Relaxed crystal structures

Sm2Mn2Fe15 (R-3m), relaxed in r2SCAN:
{"group": "R-3m", "cell": {"a": 8.675, "c": 12.416}, "sites": [["Sm", "6c", 0, 0, 0.3437], ["Mn", "6c", 0, 0, 0.1026], ["Fe", "9d", 0.5, 0, 0.5], ["Fe", "18f", 0.295, 0, 0], ["Fe", "18h", 0.1671, 0.8329, 0.1762]]}

Sc2Mn2Fe15 (R-3m), relaxed in r2SCAN:
{"group": "R-3m", "cell": {"a": 8.518, "c": 12.203}, "sites": [["Sc", "6c", 0, 0, 0.3458], ["Mn", "6c", 0, 0, 0.105], ["Fe", "9d", 0.5, 0, 0.5], ["Fe", "18f", 0.3036, 0, 0], ["Fe", "18h", 0.1692, 0.8308, 0.1775]]}
